Relaxed structures: P63/mmc CuScO2(10-10) on R-3m AgScO2(0001)

1 cell of CuScO2(10-10) on 4 of AgScO2(0001), with [1-210] along [11-20]; the film is strained by −0.4% and −2.6% in the plane and +1.5% along its normal. The learned potential PET-MAD placed the film on the substrate, for up to three pairs of terminations. DFT then relaxed up to 6 Å on each side of the interface, with the rest of the substrate held and the rest of the film rigid, and the same atoms of each slab alone.

The interface (12 Ag, 14 Cu, 52 O and 26 Sc atoms), relaxed in r2SCAN+rVV10:
104
Lattice="-1.5997 2.7708 0 -9.5981 -5.5415 0 0 0 51.2" pbc="T T F"
Ag -9.499 -3.63 6.618
Ag -4.7 -0.859 6.618
O -9.584 -5.528 8.011
O -4.785 -2.757 8.011
O -8.012 -2.772 8.091
O -3.213 -0.001 8.091
Sc -6.418 -1.852 9.024
Sc -1.619 0.919 9.024
Sc -7.981 -4.601 9.148
Sc -3.182 -1.83 9.148
O -9.626 -3.706 10.113
O -6.375 -3.676 10.103
O -4.827 -0.935 10.113
O -1.576 -0.905 10.103
Ag -9.598 -3.694 12.165
Ag -6.399 -3.694 12.165
Ag -4.799 -0.924 12.165
Ag -1.6 -0.924 12.165
O -9.598 -3.694 14.232
O -6.399 -3.694 14.232
O -4.799 -0.924 14.232
O -1.6 -0.924 14.232
Sc -7.999 -2.771 15.26
Sc -4.799 -2.771 15.26
Sc -3.199 0 15.26
Sc 0 0 15.26
O -7.998 -4.618 16.289
O -6.399 -1.847 16.289
O -3.199 -1.847 16.289
O -1.6 0.924 16.289
Ag -7.998 -4.618 18.356
Ag -6.399 -1.847 18.356
Ag -3.199 -1.847 18.356
Ag -1.6 0.924 18.356
O -7.982 -4.594 20.408
O -6.456 -1.857 20.43
O -3.166 -1.807 20.414
O -1.634 0.908 20.447
Sc -9.597 -3.679 21.349
Sc -4.858 -0.921 21.344
Sc -1.593 -0.914 21.521
Sc -6.401 -3.674 21.565
O -4.776 -2.735 22.436
O -9.573 -5.515 22.468
O -8.061 -2.788 22.526
O -3.233 -0.014 22.538
Ag -8.355 -4.786 24.031
Ag -3.616 -1.45 24.041
O -7.366 -4.183 25.839
Cu -5.806 -3.281 25.756
O -4.25 -2.376 25.878
Sc -8.946 -3.248 26.71
Sc -4.277 -0.53 26.746
O -9.062 -5.16 27.637
O -2.551 -1.392 27.656
Cu -1.007 -0.505 27.761
O -8.163 -2.792 28.56
Cu -6.61 -1.894 28.557
O -5.056 -0.995 28.586
Sc -8.225 -4.674 29.506
Sc -3.39 -1.878 29.523
Cu -1.808 0.88 30.426
O -9.855 -3.767 30.452
O -3.359 -0.014 30.464
O -7.366 -4.176 31.376
Cu -5.815 -3.274 31.378
O -4.257 -2.383 31.377
Sc -9.009 -3.279 32.323
Sc -4.212 -0.506 32.323
O -9.055 -5.155 33.27
O -2.568 -1.403 33.27
Cu -1.016 -0.501 33.269
O -8.166 -2.791 34.2
Cu -6.615 -1.889 34.202
O -5.057 -0.998 34.2
Sc -8.21 -4.665 35.147
Sc -3.412 -1.892 35.147
O -9.854 -3.769 36.094
O -3.368 -0.018 36.094
Cu -1.816 0.884 36.093
O -7.366 -4.176 37.024
Cu -5.815 -3.274 37.026
O -4.257 -2.383 37.024
Sc -9.009 -3.279 37.971
Sc -4.212 -0.506 37.971
O -9.055 -5.155 38.918
O -2.568 -1.403 38.918
Cu -1.016 -0.501 38.917
O -8.157 -2.789 39.82
Cu -6.611 -1.895 39.849
O -5.065 -0.999 39.819
Sc -8.164 -4.639 40.777
Sc -3.458 -1.918 40.776
O -9.856 -3.769 41.67
O -3.366 -0.02 41.669
Cu -1.813 0.877 41.661
Cu -5.812 -3.28 42.533
O -7.364 -4.179 42.669
O -4.259 -2.383 42.668
Sc -9.18 -3.377 43.549
Sc -4.043 -0.408 43.548
O -9.045 -5.146 44.476
O -2.58 -1.411 44.476
Cu -1.015 -0.505 44.461

The strained slab of P63/mmc CuScO2(10-10) alone (14 Cu, 28 O and 14 Sc atoms), relaxed in r2SCAN+rVV10:
56
Lattice="-1.5997 2.7708 0 -9.5981 -5.5415 0 0 0 32" pbc="T T F"
O -7.404 -4.174 6.669
Cu -5.841 -3.271 6.72
O -4.277 -2.369 6.67
Sc -8.867 -3.171 7.596
Sc -4.414 -0.601 7.596
O -9.089 -5.147 8.473
O -2.591 -1.396 8.472
Cu -1.041 -0.501 8.613
O -8.19 -2.781 9.474
Cu -6.639 -1.886 9.484
O -5.089 -0.99 9.475
Sc -8.289 -4.685 10.368
Sc -3.39 -1.857 10.367
O -9.893 -3.764 11.323
O -3.384 -0.006 11.322
Cu -1.839 0.885 11.282
O -7.393 -4.167 12.231
Cu -5.841 -3.265 12.232
O -4.284 -2.374 12.231
Sc -9.036 -3.27 13.178
Sc -4.238 -0.497 13.178
O -9.081 -5.146 14.124
O -2.595 -1.394 14.125
Cu -1.043 -0.492 14.124
O -8.192 -2.782 15.054
Cu -6.641 -1.88 15.056
O -5.083 -0.989 15.055
Sc -8.236 -4.656 16.002
Sc -3.438 -1.883 16.002
O -9.881 -3.76 16.948
O -3.394 -0.009 16.948
Cu -1.842 0.893 16.947
O -7.393 -4.167 17.878
Cu -5.841 -3.265 17.88
O -4.284 -2.374 17.878
Sc -9.036 -3.27 18.825
Sc -4.238 -0.497 18.825
O -9.081 -5.146 19.772
O -2.595 -1.394 19.772
Cu -1.043 -0.492 19.771
O -8.184 -2.78 20.674
Cu -6.637 -1.886 20.703
O -5.091 -0.991 20.674
Sc -8.19 -4.63 21.631
Sc -3.484 -1.909 21.63
O -9.882 -3.76 22.524
O -3.393 -0.011 22.524
Cu -1.839 0.886 22.515
Cu -5.839 -3.271 23.387
O -7.39 -4.17 23.523
O -4.286 -2.374 23.522
Sc -9.206 -3.368 24.403
Sc -4.069 -0.399 24.403
O -9.071 -5.137 25.331
O -2.606 -1.401 25.33
Cu -1.042 -0.496 25.315
